Relaxed structures: amorphous Zn60Ge26Al14 oxide

A learned potential made each cell by melting and quenching, and DFT then relaxed it at 0 K.

A cell of the glass, with its volume free (Al6Ge11O57Zn26), relaxed in r2SCAN+rVV10:
100
Lattice="10.6594 0 0 0 10.6594 0 0 0 10.6594" pbc="T T T"
Zn 2.589 7.507 0.069
O 9.286 3.999 0.395
O 4.033 1.263 0.478
O 6.834 4.435 0.875
O 3.252 9.16 0.856
O 6.773 1.75 1.01
Zn 2.416 2.041 1.096
O 0.879 5.548 1.068
Zn 8.163 5.711 1.143
Zn 7.627 10.653 1.131
Al 10.513 6.997 1.156
Zn 5.187 5.313 1.26
O 9.236 9.31 1.26
O 9.441 1.29 1.372
O 3.506 6.531 1.637
Zn 8.205 2.978 1.687
Zn 2.332 5.097 2.241
O 1.478 0.678 2.297
Zn 2.077 9.517 2.341
O 3.09 3.344 2.441
O 0.664 8.125 2.436
O 9.25 6.676 2.487
O 5.491 8.897 2.507
Al 4.496 7.499 2.726
Ge 10.484 1.045 2.772
Zn 6.091 1.765 2.837
O 5.728 6.204 3.051
O 7.324 0.312 3.235
Al 9.649 8.568 3.153
O 7.37 3.25 3.49
O 10.257 2.529 3.664
O 7.954 8.486 3.726
Ge 6.547 9.519 3.742
O 4.542 1.308 3.791
Zn 7.689 6.615 3.756
O 3.164 8.307 3.807
O 10.064 10.326 3.888
Ge 3.61 2.721 4.007
Zn 1.363 7.153 4.074
Zn 6.149 4.573 4.178
O 1.857 5.322 4.151
Zn 0.665 3.886 4.624
O 10.319 7.801 4.79
Zn 8.591 2.619 4.853
O 4.468 4.006 4.922
O 2.177 2.46 5.068
O 5.636 9.402 5.254
O 7.218 5.77 5.412
Ge 3.976 8.714 5.404
Zn 3.243 5.496 5.632
Al 9.761 10.42 5.682
O 4.378 7.053 5.808
O 9.986 3.948 6.005
O 8.52 9.291 6.174
O 9.136 1.276 6.276
O 7.24 2.978 6.427
O 3.246 9.892 6.405
O 1.596 7.034 6.518
Ge 0.115 7.962 6.49
Zn 8.378 4.796 6.596
Zn 6.102 6.695 6.725
O 0.425 9.721 6.678
Ge 2.62 2.59 6.827
O 4.228 1.996 7.117
O 2.511 4.314 7.06
Zn 5.477 3.463 7.187
Zn 10.39 2.588 7.311
Zn 4.729 0.112 7.412
O 6.786 0.231 7.66
O 1.393 1.684 7.653
Ge 7.672 1.807 7.724
O 5.168 5.254 7.72
O 9.71 7.423 7.743
Ge 7.765 9.344 7.703
O 6.535 8.138 7.932
Zn 1.634 5.777 8.023
Zn 1.768 10.401 8.093
O 8.06 5.277 8.404
O 9.086 2.201 8.753
O 6.472 2.647 8.85
Al 9.431 6.194 8.939
O 3.606 10.186 8.941
O 0.164 5.097 9.027
O 3.018 6.482 9.183
Ge 4.512 5.562 9.312
O 8.511 9.434 9.328
Zn 7.73 3.926 9.742
O 0.38 10.547 9.664
Zn 6.349 8.194 9.893
Zn 10.309 1.595 10.242
O 5.556 6.584 10.316
Ge 10.04 9.249 10.294
O 4.288 4.169 10.367
Zn 5.409 2.533 10.529
O 9.123 6.828 10.549
O 0.632 7.982 10.453
O 1.109 2.805 10.632
Al 0.293 4.319 10.614
O 5.979 9.9 10.575
Ge 4.247 10.286 10.585

A cell of the glass, with its volume free (Al6Ge11O56Zn25), relaxed in r2SCAN+rVV10:
98
Lattice="10.4763 0 0 0 10.4763 0 0 0 10.4763" pbc="T T T"
Ge 7.157 0.16 0.296
Zn 2.101 0.899 0.306
O 4.745 7.351 0.324
Zn 6.735 7.418 0.286
Al 6.894 3.886 0.431
O 2.145 5.293 0.368
O 0.786 2.601 0.472
O 7.474 5.635 0.479
O 7.928 8.962 0.491
Zn 9.962 8.946 0.684
O 5.485 10.091 0.767
Ge 1.71 3.882 1.315
Zn 9.267 5.641 1.289
Zn 9.617 1.978 1.443
O 0.507 0.08 1.451
O 7.906 0.869 1.781
O 10.193 7.36 1.775
O 3.086 0.216 1.954
Zn 1.52 6.541 2.044
O 2.861 2.891 2.162
O 6.495 3.556 2.161
Zn 4.043 7.544 2.183
O 0.542 4.707 2.374
Ge 4.771 10.418 2.391
O 2.223 8.288 2.519
Zn 4.682 3.137 2.564
O 3.338 5.746 2.684
Ge 1.529 9.888 2.84
O 8.926 2.917 2.994
Zn 8.64 9.998 3.065
O 5.505 1.337 3.18
O 4.945 8.911 3.238
Al 7.312 2.132 3.28
O 8.827 5.616 3.299
O 7.946 8.252 3.325
Al 9.444 7.394 3.384
Zn 7.018 4.932 3.622
O 10.42 9.322 3.674
Al 9.935 4.134 3.772
Zn 2.336 2.487 4.083
O 5.567 6.093 4.08
Zn 6.329 7.921 4.201
O 1.963 0.441 4.303
Ge 3.913 5.433 4.339
O 8.046 0.8 4.376
O 4.03 3.602 4.515
O 0.706 3.184 4.553
O 6.77 3.17 4.765
O 10.283 7.15 4.954
O 2.921 6.25 5.459
O 9.404 4.536 5.583
Zn 0.111 9.001 5.594
Zn 5.201 2.233 5.666
O 4.165 0.303 5.943
O 7.619 6.56 5.925
Al 2.411 0.399 6.028
O 6.358 8.76 6.001
Ge 8.214 0.642 6.097
Ge 9.33 6.221 6.093
Zn 7.771 3.713 6.294
Zn 0.331 2.945 6.408
O 9.046 9.67 6.597
O 6.562 0.803 6.686
O 2.077 1.947 6.689
O 1.554 9.526 6.837
O 8.945 2.067 6.89
Ge 5.315 9.93 6.966
O 5.443 5.857 7.114
Ge 6.411 7.306 7.106
Zn 3.468 6.53 7.236
O 5.043 2.767 7.668
O 9.812 6.602 7.685
O 4.781 8.309 7.757
Zn 2.572 3.21 8.107
O 0.725 3.913 8.067
O 7.311 4.184 8.109
Al 5.395 4.463 8.219
O 3.553 4.876 8.362
O 2.133 7.281 8.488
Ge 1.498 8.909 8.543
Zn 8.631 9.09 8.475
O 7.339 7.553 8.614
O 5.04 0.098 8.658
Zn 7.912 2.246 8.709
Zn 0.925 5.812 8.733
Zn 8.377 5.767 8.974
O 7.992 0.362 9.213
Ge 4.859 1.781 9.17
O 10.391 8.989 9.264
Zn 10.136 3.564 9.583
O 2.545 9.789 9.619
O 3.252 2.137 9.721
Zn 4.314 8.934 9.705
O 5.429 4.349 10.005
O 9.999 5.457 10.022
Zn 3.936 5.61 10.221
O 6.233 1.946 10.286
O 8.495 3.056 10.471

A cell of the glass, with its volume free (Al6Ge11O57Zn26), relaxed in r2SCAN+rVV10:
100
Lattice="10.762 0 0 0 10.762 0 0 0 10.762" pbc="T T T"
Zn 8.448 8.167 0.152
O 6.559 4.098 0.297
O 6.318 8.23 0.336
Al 9.242 0.432 0.391
O 1.791 6.499 0.424
Zn 1.475 0.435 0.558
O 10.581 1.514 0.583
Zn 6.409 6.257 0.628
O 9.75 4.623 0.817
Ge 3.219 5.742 1.098
Zn 3.682 2.742 1.386
O 5.328 0.519 1.463
Zn 9.982 2.946 1.73
Zn 5.548 9.362 1.687
O 9.217 7.597 1.829
Zn 6.994 1.247 1.861
O 2.599 4.321 1.871
O 8.679 0.085 2.061
Ge 6.728 3.954 2.051
O 0.954 10.111 2.114
O 2.484 1.447 2.231
Zn 10.014 5.732 2.281
Zn 0.1 8.507 2.44
O 7.995 2.817 2.467
O 6.848 5.66 2.495
O 3.891 6.569 2.527
O 5.222 3.177 2.577
O 3.931 9.261 2.83
Zn 4.045 0.46 2.962
O 0.581 6.758 3.204
Al 1.385 0.561 3.315
O 10.63 3.963 3.355
Zn 8.219 8.189 3.366
O 6.675 9.431 3.357
Zn 1.824 3.966 3.538
Ge 9.311 0.109 3.713
Ge 3.747 7.81 3.74
O 10.619 1.278 3.946
O 9.819 9.268 4.149
Zn 6.359 6.114 4.418
Zn 4.891 3.166 4.49
O 5.108 0.953 4.626
O 2.339 0.093 4.683
O 8.006 0.717 4.739
Ge 6.488 10.568 4.683
O 2.262 7.947 4.799
O 3 2.93 4.889
Zn 10.059 3.067 4.931
Ge 1.089 6.585 4.852
O 7.939 7.12 4.882
O 4.912 7.408 4.981
O 2.106 5.216 5.093
O 6.022 4.43 5.23
Zn 1.879 9.468 5.903
Zn 3.622 0.807 5.994
O 10.65 6.74 6.099
O 6.317 9.781 6.203
O 8.687 3.142 6.289
Al 8.932 7.274 6.283
Ge 2.348 3.715 6.4
O 0.555 3.537 6.537
Zn 4.935 8.489 6.61
Zn 7.082 4.329 6.757
O 8.407 5.836 7.197
O 3.567 9.771 7.198
O 2.728 1.983 7.268
Zn 10.297 5.016 7.339
O 8.912 8.643 7.382
Zn 7.685 10.052 7.507
O 1.082 9.82 7.552
O 3.067 4.592 7.68
Zn 1.151 1.081 7.847
Ge 9.021 2.348 7.826
O 7.553 1.304 7.888
O 10.1 1.041 8.109
Zn 4.14 6.043 8.22
O 2.56 7.336 8.33
O 5.54 7.586 8.276
O 5.863 4.803 8.4
Zn 7.074 6.389 8.5
Zn 10.232 9.416 8.594
Ge 2.523 9.414 8.787
O 9.172 3.745 8.88
Zn 3.401 1.964 9.136
O 10.739 5.951 9.106
O 6.335 10.136 9.08
O 5.391 2.188 9.221
Ge 6.651 1.059 9.418
O 2.216 0.413 9.527
Ge 1.344 6.979 9.566
Al 5.413 8.741 9.636
O 0.992 8.703 9.801
Al 5.237 3.962 9.867
Al 9.367 5.111 9.997
O 3.784 9.102 10.003
O 8.1 6.374 10.128
O 9.186 9.754 10.19
O 3.611 3.384 10.364
O 7.777 1.353 10.7
O 4.538 5.772 10.657

A cell of the glass, with its volume free (Al6Ge11O56Zn25), relaxed in r2SCAN+rVV10:
98
Lattice="10.6027 0 0 0 10.6027 0 0 0 10.6027" pbc="T T T"
Zn 4.913 2.911 0.094
Al 8.706 7.397 0.074
O 9.433 1.51 0.164
Al 3.549 8.915 0.238
O 1.911 8.335 0.651
O 9.241 8.917 0.672
Zn 5.059 6.219 0.773
O 6.666 2.544 0.871
Al 1.86 2.335 0.999
O 1.252 4.002 0.985
Ge 7.408 4.177 1.049
Zn 10.229 5.278 1.001
O 8.322 6.193 1.318
O 3.561 2.34 1.372
O 4.222 9.65 1.681
O 6.985 9.97 1.761
Zn 9.687 1.894 2.021
O 3.792 5.23 2.008
Zn 6.963 1.192 2.213
O 8.903 3.678 2.245
O 5.911 7.314 2.24
O 0.967 1.447 2.258
Ge 2.078 4.877 2.351
O 0.832 6.133 2.394
Al 5.709 9.055 2.411
Zn 3.984 0.827 2.497
O 6.569 4.803 2.537
Zn 8.868 9.576 2.488
Zn 1.511 7.94 2.593
Al 7.401 6.451 2.946
O 0.334 9.413 2.988
Zn 4.934 3.663 3.091
O 8.673 0.864 3.27
O 5.436 1.788 3.334
Ge 1.093 0.259 3.574
O 2.089 3.8 3.689
Zn 4.476 6.44 3.692
O 3.075 7.687 3.665
O 8.175 8.115 3.723
O 2.823 0.298 4.001
Ge 8.61 3.989 4.022
O 8.724 5.736 4.046
O 5.642 9.296 4.271
O 4.505 4.731 4.673
O 6.291 6.628 4.746
O 7.152 3.485 4.843
Zn 3.594 9.042 4.808
O 9.845 3.149 4.92
Ge 6.909 8.272 4.988
O 0.446 0.708 5.136
Zn 6.187 1.734 5.076
Zn 9.784 7.101 5.061
Zn 9.192 1.266 5.159
Zn 0.958 4.036 5.178
Zn 6.633 5.041 5.922
O 0.372 8.326 5.914
Zn 2.94 1.14 5.959
O 0.251 5.644 6.024
O 7.554 0.807 6.094
O 4.583 2.142 6.156
Ge 3.73 4.739 6.233
O 7.875 8.365 6.448
O 3.127 9.75 6.457
Zn 1.002 9.962 6.532
O 2.364 3.688 6.586
O 3.392 6.426 6.61
Zn 1.511 6.996 6.688
O 5.153 4.483 7.301
O 7.982 5.389 7.26
Zn 9.769 4.868 7.371
O 1.698 0.99 7.545
O 5.459 8.349 7.658
Ge 5.122 2.615 7.801
Ge 7.421 1.059 7.855
Zn 4.371 9.975 7.901
Ge 7.146 8.452 8.088
O 5.615 0.802 8.171
O 9.122 1.573 8.204
O 6.874 2.827 8.191
Zn 1.916 2.892 8.365
Zn 3.953 7.149 8.359
O 0.119 3.723 8.623
O 1.956 7.33 8.581
O 7.794 10.018 8.666
Zn 7.088 4.95 8.826
O 3.898 2.859 9.044
Al 1.754 0.256 9.139
O 0.448 9.612 9.203
O 7.596 7.318 9.321
Ge 9.553 2.718 9.49
O 3.251 10.047 9.535
Ge 0.935 7.974 9.822
Zn 9.291 10.322 9.996
O 1.456 1.696 10.054
O 10.29 6.754 10.104
O 4.407 7.539 10.193
O 8.692 4.141 10.252
O 6.097 4.832 10.463

A cell of the glass, with its volume free (Al6Ge11O57Zn26), relaxed in r2SCAN+rVV10:
100
Lattice="10.7055 0 0 0 10.7055 0 0 0 10.7055" pbc="T T T"
Al 2.696 2.846 0.268
Zn 2.374 10.417 0.323
O 1.648 4.239 0.38
O 8.019 0.093 0.627
Zn 2.898 5.618 0.733
O 4.318 10.661 0.695
O 4.866 5.417 0.755
Ge 8.631 3.87 1.008
Ge 7.504 9.183 1.085
O 6.886 3.989 1.221
O 9.465 5.358 1.315
O 9.019 8.269 1.33
Zn 6.925 1.443 1.489
O 1.572 9.35 1.791
O 3.402 2.893 1.923
O 8.95 2.41 2.072
Al 4.679 9.757 2.113
O 3.995 8.12 2.161
Zn 5.097 6.479 2.385
Zn 10.406 9.211 2.353
Zn 5.257 3.708 2.49
O 6.428 9.598 2.454
O 2.334 6.2 2.577
Zn 8.744 6.642 2.637
O 1.119 1.537 2.74
Ge 2.243 7.997 2.754
O 5.898 1.918 2.982
Ge 2.111 2.958 3.124
O 0.816 4.113 3.124
Ge 10.157 1.763 3.194
O 6.876 6.771 3.154
O 0.4 7.53 3.207
O 9.7 0.044 3.455
O 3.98 10.385 3.617
Ge 0.776 5.814 3.682
O 4.829 5.017 3.782
Zn 4.358 1.473 4.14
Zn 6.656 8.483 4.122
O 9.694 5.555 4.153
O 7.637 3.791 4.423
O 8.535 8.542 4.381
Zn 7.013 2.008 4.555
O 3.027 2.848 4.605
Zn 6.57 5.443 4.58
O 2.534 8.299 4.559
O 9.999 2.496 4.778
Ge 9.238 4.087 5.044
Ge 9.064 10.036 5.033
Ge 3.72 9.537 5.219
Zn 3.613 4.662 5.333
O 1.476 5.807 5.301
O 5.346 8.827 5.443
O 7.82 0.481 5.547
O 5.461 1.414 5.796
O 2.924 0.237 6.025
Al 2.346 7.184 6.112
O 3.824 6.301 6.284
O 10.179 9.883 6.303
O 6.744 5.652 6.439
O 9.476 4.387 6.74
Zn 5.412 7.207 6.675
Zn 3.813 1.868 6.824
Al 6.757 1.005 6.924
O 3.152 8.702 6.903
O 4.05 3.715 7.071
O 7.212 2.623 7.405
Zn 5.935 4.087 7.352
Zn 0.191 5.438 7.529
O 1.302 7.067 7.614
Ge 2.675 10.176 7.826
Al 10.127 10.383 7.967
O 1.099 0.16 8.139
Zn 7.762 6.012 8.123
Zn 8.875 3.191 8.174
O 6.371 7.478 8.279
O 6.705 0.07 8.399
O 3.845 0.656 8.386
O 1.122 3.917 8.435
O 9.561 1.296 8.474
Zn 3.041 4.408 8.584
Zn 7.297 9.002 8.835
Zn 0.741 2.043 8.974
O 9.487 6.052 8.954
O 9.27 9.226 8.99
O 6.356 4.873 9.169
Ge 2.058 7.433 9.195
O 3.394 6.299 9.432
O 2.564 9.117 9.411
Zn 8.007 1.123 9.631
Zn 5.105 0.728 9.796
Zn 5.472 6.65 9.858
O 4.067 3.3 9.976
Zn 9.8 7.682 10.015
O 9.242 3.38 10.14
Zn 0.063 4.958 10.257
O 6.385 2.083 10.372
Al 5.733 3.848 10.448
O 1.767 1.459 10.523
O 0.906 7.021 10.45
O 6.543 8.316 10.653

A cell of the glass, with its volume free (Al6Ge11O56Zn25), relaxed in r2SCAN+rVV10:
98
Lattice="10.4877 0 0 0 10.4877 0 0 0 10.4877" pbc="T T T"
Zn 2.652 9.157 0.098
O 5.104 2.08 0.326
Zn 7.712 3.505 0.309
Zn 6.538 0.553 0.408
O 10.234 0.08 0.594
O 7.996 1.637 0.762
Al 0.025 4.434 0.894
O 3.008 5.9 1.183
O 8.69 7.419 1.172
O 2.822 0.255 1.364
Ge 1.449 1.67 1.362
O 1.38 8.274 1.372
O 10.379 2.761 1.458
Zn 9.859 8.859 1.501
Al 4.249 1.487 1.739
O 2.826 2.636 1.905
O 7.1 4.496 1.882
Al 9.217 1.162 2.008
O 5.452 7.712 1.967
Zn 7.041 6.458 2.057
Ge 1.777 6.733 2.141
O 5.464 0.149 2.189
Zn 3.411 4.416 2.247
O 0.374 5.599 2.181
O 8.607 10.014 2.692
O 0.637 0.92 2.837
O 5.157 2.695 2.958
Ge 5.072 9.066 2.99
Zn 1.73 9.709 2.966
Al 6.865 3.278 3.065
O 8.095 1.984 3.361
Zn 6.956 0.398 3.847
O 2.334 6.774 3.78
O 0.408 8.529 3.846
O 3.519 9.415 3.793
O 8.203 6.586 3.884
Zn 10.001 5.625 4.011
Zn 8.909 8.585 4.039
O 3.364 4.201 4.102
O 6.168 9.118 4.388
Zn 1.029 1.983 4.504
Ge 4.272 2.734 4.618
O 10.46 3.704 4.592
O 7.123 4.048 4.609
O 5.478 6.374 4.82
O 2.872 1.642 4.933
Ge 7.074 5.729 5.031
O 5.439 1.283 5.065
Zn 8.891 2.633 5.113
Al 1.488 7.759 5.123
Zn 3.587 5.808 5.174
Zn 3.865 0.01 5.455
O 10.188 1.059 5.657
O 0.332 6.452 5.679
Zn 5.068 8.043 5.764
O 8.765 9.019 5.936
Zn 0.917 4.521 6.039
O 3.167 7.648 6.003
O 4.784 3.596 6.175
O 1.203 9.15 6.321
Ge 10.165 9.982 6.428
O 7.751 5.892 6.631
Zn 6.076 2.11 6.75
O 7.95 2.642 6.743
O 2.606 5.022 6.74
Zn 7.936 7.799 7.208
O 6.074 8.23 7.412
O 4.02 10.044 7.399
Ge 3.504 3.719 7.498
O 1.934 2.689 7.681
Zn 8.085 4.308 7.729
O 10.186 4.406 7.711
Zn 0.059 6.433 7.707
O 6.693 0.542 7.795
Zn 2.564 8.283 7.818
Zn 8.377 1.347 8.098
O 4.422 2.196 8.193
Ge 5.614 9.733 8.18
O 9.678 10.227 8.166
Zn 2.959 0.97 8.485
O 1.455 7.012 8.75
O 9.012 7.235 8.698
Ge 0.668 3.339 8.8
O 9.913 2.072 9.03
O 1.754 9.999 8.987
O 6.848 3.541 9.071
O 4.039 4.508 9.055
Ge 0.291 0.457 9.447
Al 5.195 3.184 9.483
Zn 2.8 6.01 9.632
O 3.706 7.912 9.603
O 5.799 9.608 9.922
O 1.591 1.755 10.044
O 1.231 4.383 10.096
Ge 8.395 6.547 10.166
O 6.675 6.334 10.281
O 9.105 4.914 10.426
Zn 5.378 7.697 10.422
